Relaxed point defects in Cu2ZnGeTeS3 (Cm)

Each is one defect in a periodic cell, named by the atoms that it adds and removes. Nearby atoms may have rearranged, and its site needn't be the most stable one. Unless it was free, the lattice is the bulk crystal's, which may come from another functional.

Mo in place of one Cu atom (Cu11Ge6MoS18Te6Zn6, charge +3), loosely relaxed in r2SCAN:
48
Lattice="3.9546 7.6567 5.4926 7.7231 3.8284 -5.4891 -7.8472 3.8284 -5.4937" pbc="T T T"
Zn 1.927 7.544 -8.381
S 3.809 7.718 -7.017
Te -0.126 7.623 -6.82
Cu -4.035 5.832 -5.496
Cu 3.839 6.002 -5.528
Cu 3.849 9.394 -5.48
Cu -0.054 9.784 -5.489
Cu 3.836 13.753 -5.483
Cu -0.069 5.47 -5.449
S -2.055 5.67 -4.311
S 5.77 5.666 -4.272
S 1.901 5.795 -4.304
S 1.89 9.495 -4.324
S -2.019 9.632 -4.338
S 5.791 9.68 -4.3
S 5.805 13.335 -4.292
S 1.89 13.439 -4.279
S -5.949 5.795 -4.222
Ge -2.181 3.835 -2.974
Zn 2.131 3.816 -3.04
Zn -1.886 7.672 -3.005
Ge 1.838 7.658 -2.961
Zn 2.061 11.441 -2.994
Zn 5.931 7.794 -2.924
Ge 5.688 11.508 -2.911
Ge 5.682 3.714 -2.836
S 0.01 7.586 -1.61
S 3.899 11.48 -1.553
S 3.869 3.755 -1.487
S 7.785 7.653 -1.533
Te -0.047 3.866 -1.416
Te 3.852 7.634 -1.397
Te -3.934 7.746 -1.365
Te -0.031 11.399 -1.406
Te 7.729 11.486 -1.363
Mo -0.028 1.73 -0.005
Cu 3.896 5.496 -0.036
Cu 0.035 6.061 0.045
Cu -0.005 9.228 -0.045
Cu 7.807 9.326 0.018
Cu 3.888 9.797 -0.025
S 1.983 5.721 1.171
S 5.833 9.523 1.166
S 1.941 9.655 1.167
Zn 1.965 7.704 2.448
Ge 5.85 7.655 2.471
Ge 1.858 3.951 2.613
S 3.96 7.705 3.926

Mo in place of one Cu atom (Cu11Ge6MoS18Te6Zn6, charge +1, atomic moments summing to 1.6 μB), loosely relaxed in r2SCAN:
48
Lattice="3.9546 7.6567 5.4926 7.7231 3.8284 -5.4891 -7.8472 3.8284 -5.4937" pbc="T T T"
Zn 1.956 7.595 -8.341
S 3.838 7.694 -6.992
Te -0.146 7.63 -6.837
Cu -4.036 5.888 -5.474
Cu 3.839 5.974 -5.499
Cu 3.848 9.388 -5.47
Cu -0.039 9.789 -5.493
Cu 3.86 13.752 -5.458
Cu -0.087 5.49 -5.449
S 5.829 5.702 -4.371
S -2.063 5.679 -4.3
S 1.888 5.787 -4.302
S 1.891 9.512 -4.302
S -2.01 9.625 -4.348
S 5.783 9.674 -4.275
S 5.801 13.364 -4.265
S 1.886 13.472 -4.283
S -5.865 5.836 -4.112
Zn 2.064 3.802 -3.011
Zn -1.877 7.669 -3.001
Ge 1.822 7.653 -2.954
Zn 5.954 7.694 -2.987
Zn 2.004 11.493 -2.973
Ge -2.122 3.83 -2.934
Ge 5.667 3.818 -2.897
Ge 5.668 11.508 -2.9
S 0.011 7.613 -1.595
S 3.865 3.774 -1.52
S 7.797 7.663 -1.537
S 3.867 11.479 -1.543
Te -0.017 3.85 -1.37
Te 3.864 7.627 -1.424
Te -0.103 11.438 -1.407
Te 7.723 11.493 -1.384
Te -3.88 7.735 -1.319
Mo 0.139 1.597 -0.045
Cu 3.894 5.491 -0.027
Cu 0 6.035 0.041
Cu -0.017 9.275 -0.026
Cu 7.817 9.343 0.005
Cu 3.885 9.767 -0.025
S 5.838 9.516 1.142
S 1.927 9.657 1.149
S 1.955 5.68 1.155
Zn 1.929 7.677 2.383
Ge 5.769 7.655 2.465
Ge 1.917 3.949 2.661
S 3.851 7.583 3.807

Mo in place of one Cu atom (Cu11Ge6MoS18Te6Zn6, charge -1, atomic moments summing to 1.7 μB), relaxed in r2SCAN:
48
Lattice="3.9546 7.6567 5.4926 7.7231 3.8284 -5.4891 -7.8472 3.8284 -5.4937" pbc="T T T"
Zn 2.143 7.415 -8.558
Te 0.034 7.692 -6.996
S 3.919 7.663 -7.042
Cu -3.55 5.81 -5.775
Cu 0.045 5.547 -5.565
Cu 3.845 9.454 -5.606
Cu 3.742 13.563 -5.566
Cu 3.88 6.033 -5.464
Cu -0.073 9.798 -5.547
S -5.326 5.36 -4.487
S -2.01 9.494 -4.424
S 1.89 9.463 -4.407
S 5.719 13.184 -4.386
S -1.837 5.638 -4.303
S 1.926 5.808 -4.276
S 5.739 9.63 -4.295
S 1.841 13.457 -4.281
S 5.746 5.799 -4.161
Ge 9.078 7.582 -3.196
Zn 2.037 11.407 -3.063
Zn -2.06 7.636 -3.039
Ge 1.725 7.68 -2.962
Ge -1.98 3.793 -2.917
Zn 2.09 3.823 -2.945
Ge 5.738 3.808 -2.922
Ge 5.68 11.443 -2.931
Zn 5.809 7.779 -2.795
S -0.116 7.625 -1.646
Te -4.25 7.68 -1.618
Te -0.036 11.337 -1.567
S 3.871 11.484 -1.587
S 3.965 3.825 -1.528
S 7.619 7.802 -1.375
Te 3.701 7.674 -1.341
Te 7.693 11.539 -1.35
Te 0.076 3.909 -1.211
Cu 3.831 5.513 0.028
Cu -0.017 9.262 -0.038
Cu 3.86 9.84 0.029
Cu 0.037 6.186 0.102
Cu 7.716 9.462 0.133
Mo 0.321 1.872 0.443
S 1.91 9.623 1.22
S 1.935 5.854 1.29
S 5.76 9.585 1.257
Ge 5.56 7.574 2.54
Zn 2.09 7.744 2.65
S 3.789 7.898 4.345

Mo in place of one Cu atom (Cu11Ge6MoS18Te6Zn6, charge -3), loosely relaxed in r2SCAN:
48
Lattice="3.9546 7.6567 5.4926 7.7231 3.8284 -5.4891 -7.8472 3.8284 -5.4937" pbc="T T T"
Zn 2.135 7.454 -8.6
Te 0.006 7.693 -7.146
S 3.932 7.705 -7.105
Cu -3.581 5.737 -5.817
Cu 0.001 9.763 -5.655
Cu 0.077 5.604 -5.619
Cu 3.87 9.479 -5.637
Cu 3.692 13.566 -5.555
Cu 3.94 6.14 -5.477
S -1.931 9.408 -4.554
S -5.351 5.401 -4.511
S -1.838 5.617 -4.399
S 1.911 9.416 -4.431
S 5.723 13.199 -4.408
S 1.968 5.786 -4.299
S 5.743 9.711 -4.28
S 5.85 6.131 -4.211
S 1.853 13.244 -4.242
Zn -2.048 7.604 -3.155
Ge 9.038 7.614 -3.173
Ge 5.596 3.818 -3.077
Ge 1.744 7.646 -2.993
Zn 2.009 11.296 -3.018
Ge -1.901 3.804 -2.926
Zn 2.126 3.775 -2.929
Ge 5.69 11.508 -2.902
Zn 5.84 7.91 -2.737
S -0.119 7.605 -1.706
Te -4.21 7.707 -1.671
Te -0.128 11.284 -1.612
S 3.873 11.467 -1.564
S 3.913 3.786 -1.459
Te 3.701 7.671 -1.336
S 7.634 7.864 -1.325
Te 7.71 11.582 -1.3
Te 0.194 3.986 -1.162
Cu -0.025 9.236 -0.07
Cu 3.821 5.516 0.058
Cu 0.047 6.258 0.124
Cu 3.855 9.832 0.06
Cu 7.714 9.513 0.203
Mo 0.285 2.026 0.521
S 1.881 9.609 1.215
S 1.939 5.913 1.341
S 5.742 9.555 1.287
Ge 5.396 7.422 2.49
Zn 2.143 7.791 2.713
S 3.632 7.984 4.537

Mo in place of one Cu atom (Cu11Ge6MoS18Te6Zn6, charge -2, atomic moments summing to 2.4 μB), loosely relaxed in r2SCAN:
48
Lattice="3.9546 7.6567 5.4926 7.7231 3.8284 -5.4891 -7.8472 3.8284 -5.4937" pbc="T T T"
Zn 2.116 7.195 -8.479
Te 0.025 7.605 -6.971
S 3.918 7.626 -6.988
Cu -3.811 5.778 -5.708
Cu 3.865 9.481 -5.639
Cu 0.024 9.773 -5.626
Cu -0.016 5.494 -5.514
Cu 3.736 13.585 -5.537
Cu 3.9 5.983 -5.414
S -1.932 9.405 -4.56
S -1.959 5.638 -4.352
S 1.925 9.489 -4.418
S 5.714 13.096 -4.43
S 1.908 5.814 -4.295
S 5.762 9.602 -4.317
S 1.822 13.449 -4.267
S -5.424 5.234 -4.232
S 5.77 5.777 -4.132
Zn -2.031 7.657 -3.095
Ge -2.069 3.833 -2.958
Zn 2.072 3.788 -2.992
Ge 1.748 7.694 -2.988
Zn 1.925 11.408 -3.037
Ge 5.722 3.774 -2.876
Ge 5.664 11.395 -2.937
Zn 5.858 7.75 -2.807
S -0.094 7.671 -1.688
Te -4.203 7.732 -1.645
Te -0.208 11.362 -1.638
S 3.826 11.483 -1.624
S 3.897 3.801 -1.524
Te 3.725 7.702 -1.363
S 7.686 7.796 -1.414
Te 7.707 11.542 -1.392
Te 0.014 4.01 -1.328
Cu -0.01 9.333 -0.075
Cu 3.847 5.528 -0.007
Cu 3.864 9.882 0.009
Cu 0.063 6.236 0.072
Cu 7.728 9.471 0.094
Mo 0.329 2.079 0.496
S 5.771 9.607 1.194
S 1.912 9.653 1.212
S 1.972 5.987 1.266
Ge 1.433 3.882 2.238
Ge 5.344 7.498 2.405
Zn 2.213 7.819 2.716
S 3.763 7.976 4.491

Mo in place of one Cu atom (Cu11Ge6MoS18Te6Zn6, atomic moments summing to 0.9 μB), loosely relaxed in r2SCAN:
48
Lattice="3.9546 7.6567 5.4926 7.7231 3.8284 -5.4891 -7.8472 3.8284 -5.4937" pbc="T T T"
Zn 2.089 7.368 -8.48
S 3.902 7.655 -7.022
Te -0.018 7.687 -6.925
Cu -3.645 5.82 -5.752
Cu 3.797 9.456 -5.605
Cu 3.755 13.548 -5.582
Cu 0.009 5.527 -5.524
Cu 3.902 6.013 -5.457
Cu -0.156 9.825 -5.513
S -5.397 5.331 -4.436
S 1.844 9.48 -4.408
S 5.704 13.178 -4.363
S -1.899 5.683 -4.304
S 1.925 5.806 -4.294
S 5.711 9.63 -4.327
S -2.097 9.676 -4.301
S 1.849 13.466 -4.302
S 5.824 5.759 -4.234
Ge 9.067 7.612 -3.241
Zn 2.061 11.43 -3.091
Zn 2.092 3.848 -2.957
Zn -2.092 7.68 -2.998
Ge 1.711 7.685 -2.977
Ge -2.014 3.828 -2.916
Ge 5.745 3.809 -2.927
Zn 5.796 7.753 -2.871
Ge 5.67 11.417 -2.931
S -0.132 7.639 -1.663
Te -4.294 7.669 -1.628
S 3.865 11.484 -1.579
S 3.962 3.845 -1.523
Te 0.014 11.322 -1.517
Te 3.706 7.68 -1.387
S 7.588 7.778 -1.427
Te 7.692 11.529 -1.359
Te 0.077 3.914 -1.237
Cu 3.813 5.545 0.014
Cu -0.032 9.22 -0.001
Cu 3.841 9.821 0.014
Cu -0.005 6.19 0.072
Cu 7.733 9.437 0.086
Mo 0.35 1.827 0.306
S 1.902 5.869 1.237
S 1.902 9.649 1.218
S 5.768 9.58 1.226
Zn 2.057 7.73 2.587
Ge 5.698 7.706 2.567
S 3.897 7.797 4.17

Mo in place of one Cu atom (Cu11Ge6MoS18Te6Zn6, charge +2, atomic moments summing to 0.9 μB), loosely relaxed in r2SCAN:
48
Lattice="3.9546 7.6567 5.4926 7.7231 3.8284 -5.4891 -7.8472 3.8284 -5.4937" pbc="T T T"
Zn 1.94 7.556 -8.393
S 3.82 7.704 -7.02
Te -0.137 7.631 -6.844
Cu -0.069 5.484 -5.456
Cu -3.997 5.867 -5.506
Cu 3.812 5.988 -5.534
Cu 3.851 9.389 -5.483
Cu -0.051 9.786 -5.491
Cu 3.828 13.705 -5.463
S -2.044 5.67 -4.304
S 5.735 5.685 -4.303
S 1.893 5.786 -4.302
S 1.895 9.495 -4.326
S -2.014 9.633 -4.337
S 5.788 9.677 -4.298
S 5.795 13.329 -4.29
S 1.877 13.441 -4.279
S -5.89 5.782 -4.235
Ge -2.149 3.831 -2.957
Zn 2.092 3.804 -3.024
Zn -1.869 7.673 -3
Ge 1.828 7.657 -2.958
Zn 2.039 11.447 -2.985
Ge 5.667 3.751 -2.868
Zn 5.936 7.773 -2.94
Ge 5.675 11.501 -2.911
S 0.02 7.611 -1.6
S 7.8 7.65 -1.55
S 3.865 3.777 -1.508
S 3.885 11.475 -1.545
Te -0.044 3.907 -1.396
Te 3.853 7.637 -1.407
Te -3.923 7.721 -1.375
Te -0.045 11.413 -1.401
Te 7.719 11.476 -1.37
Mo -0.016 1.724 0.001
Cu 3.897 5.5 -0.028
Cu -0.007 9.253 -0.021
Cu 7.809 9.323 0.007
Cu 3.884 9.781 -0.011
Cu 0.034 6.071 0.061
S 1.983 5.732 1.183
S 5.84 9.512 1.157
S 1.936 9.653 1.175
Zn 1.978 7.707 2.471
Ge 5.828 7.659 2.484
Ge 1.882 3.932 2.596
S 3.948 7.66 3.942
